Relaxed surfaces of IrRhAl2 (P4/mmm)

Miller indices refer to the conventional cell with roughly a = 3.0 Å, c = 6.0 Å. A slab's termination, or an adsorbate's site, needn't be the most stable one. Unless it was free, the lattice is the bulk crystal's, which may come from another functional.

A (102) slab (14 Al, 7 Ir and 7 Rh atoms), relaxed in r2SCAN:
28
Lattice="2.9831 0 0 0 8.4458 0 0 0 27.0316" pbc="T T F"
Al 1.492 2.14 7.094
Al 1.492 6.343 7.074
Rh 0 0.018 7.268
Ir 0 4.243 7.285
Al 1.492 0.012 9.246
Al 1.492 4.249 9.276
Rh 0 6.361 9.343
Ir 0 2.123 9.35
Ir 0 0.019 11.42
Al 1.492 2.138 11.408
Rh 0 4.242 11.421
Al 1.492 6.346 11.384
Al 1.492 0.027 13.523
Rh 0 2.132 13.516
Al 1.492 4.237 13.509
Ir 0 6.355 13.516
Rh 0 0.022 15.611
Al 1.492 2.126 15.624
Ir 0 4.245 15.612
Al 1.492 6.364 15.647
Ir 0 2.141 17.681
Rh 0 6.348 17.689
Al 1.492 0.015 17.756
Al 1.492 4.252 17.786
Ir 0 0.021 19.746
Rh 0 4.246 19.763
Al 1.492 2.124 19.937
Al 1.492 6.366 19.958

A (110) slab (14 Al, 7 Ir and 7 Rh atoms), relaxed in r2SCAN:
28
Lattice="4.2188 0 0 0 5.9778 0 0 0 26.9963" pbc="T T F"
Al 2.109 1.467 7.063
Al 2.109 4.511 7.063
Ir 0 0 7.272
Rh 0 2.989 7.252
Al 0 1.507 9.247
Al 0 4.471 9.247
Ir 2.109 0 9.344
Rh 2.109 2.989 9.311
Ir 0 0 11.409
Al 2.109 1.509 11.378
Rh 0 2.989 11.398
Al 2.109 4.468 11.378
Ir 2.109 0 13.498
Al 0 1.505 13.498
Rh 2.109 2.989 13.498
Al 0 4.472 13.498
Ir 0 0 15.588
Al 2.109 1.509 15.618
Rh 0 2.989 15.598
Al 2.109 4.468 15.618
Ir 2.109 0 17.653
Al 0 1.507 17.75
Rh 2.109 2.989 17.685
Al 0 4.471 17.75
Ir 0 0 19.725
Rh 0 2.989 19.744
Al 2.109 1.467 19.933
Al 2.109 4.511 19.933

A (103) slab (28 Al, 14 Ir and 14 Rh atoms), relaxed in r2SCAN:
56
Lattice="2.9831 0 0 0 21.5245 0 0 0 25.9387" pbc="T T F"
Rh 0 1.811 7.385
Al 1.492 3.792 7.613
Al 1.492 14.77 7.628
Ir 0 16.672 8.084
Ir 0 5.778 8.16
Al 1.492 7.843 8.311
Al 1.492 18.742 8.262
Rh 0 9.834 8.908
Rh 0 20.684 8.885
Al 1.492 11.864 9.091
Al 1.492 1.205 9.245
Ir 0 13.955 9.521
Ir 0 3.295 9.783
Al 1.492 16.165 10.035
Al 1.492 5.375 10.127
Rh 0 18.24 10.494
Rh 0 7.424 10.569
Al 1.492 9.494 10.867
Al 1.492 20.306 10.858
Ir 0 11.594 11.292
Ir 0 0.851 11.395
Al 1.492 13.658 11.639
Al 1.492 2.905 11.803
Rh 0 15.719 12.051
Rh 0 4.957 12.216
Al 1.492 17.82 12.499
Al 1.492 7.037 12.582
Ir 0 9.121 12.969
Ir 0 19.884 12.969
Al 1.492 0.422 13.439
Al 1.492 11.205 13.356
Rh 0 13.286 13.723
Rh 0 2.523 13.887
Al 1.492 15.338 14.135
Al 1.492 4.585 14.299
Ir 0 17.392 14.544
Ir 0 6.649 14.647
Al 1.492 8.749 15.072
Al 1.492 19.461 15.081
Rh 0 0.002 15.445
Rh 0 10.818 15.37
Al 1.492 12.867 15.812
Al 1.492 2.078 15.904
Ir 0 14.947 16.155
Ir 0 4.287 16.417
Al 1.492 17.038 16.694
Al 1.492 6.379 16.847
Rh 0 8.409 17.031
Rh 0 19.083 17.054
Al 1.492 10.4 17.628
Al 1.492 21.025 17.676
Ir 0 12.464 17.779
Ir 0 1.57 17.855
Al 1.492 3.473 18.31
Al 1.492 14.45 18.326
Rh 0 16.431 18.554

A (101) slab (24 Al, 12 Ir and 12 Rh atoms), relaxed in r2SCAN with the first 22 atoms held:
48
Lattice="5.9662 0 0 0 6.6808 0 0 0 30.3553" pbc="T T F"
Rh 0 0.01 11.834
Rh 2.983 0.01 11.834
Al 1.492 4.703 12.508
Al 4.475 4.703 12.508
Ir 0 2.685 13.168
Ir 2.983 2.685 13.168
Al 1.492 0.667 13.828
Al 4.475 0.667 13.828
Rh 0 5.359 14.503
Rh 2.983 5.359 14.503
Al 1.492 3.371 15.178
Al 4.475 3.371 15.178
Ir 0 1.353 15.838
Ir 2.983 1.353 15.838
Al 1.492 6.016 16.498
Al 4.475 6.016 16.498
Rh 0 4.027 17.172
Rh 2.983 4.027 17.172
Al 1.492 2.039 17.847
Al 4.475 2.039 17.847
Ir 0 0.021 18.507
Ir 2.983 0.021 18.507
Al 1.492 0.489 7.336
Ir 3.044 5.356 7.985
Ir 5.906 5.356 7.985
Al 4.475 3.323 8.404
Al 1.492 3.434 8.388
Rh 0.009 1.438 9.123
Rh 2.974 1.438 9.123
Al 1.492 6.028 9.83
Al 4.475 6.118 9.82
Ir 2.986 4.021 10.552
Ir 5.964 4.021 10.552
Al 1.492 2.011 11.087
Al 4.475 2.015 11.12
Al 1.492 4.68 19.2
Al 4.475 4.683 19.244
Rh 0.008 2.682 19.801
Rh 2.975 2.682 19.801
Al 4.475 0.693 20.524
Al 1.492 0.612 20.568
Ir 0.001 5.278 21.201
Ir 2.982 5.278 21.201
Al 4.475 3.289 21.94
Al 1.492 3.38 21.941
Rh 0.025 1.364 22.379
Rh 2.958 1.364 22.379
Al 4.475 6.189 22.987
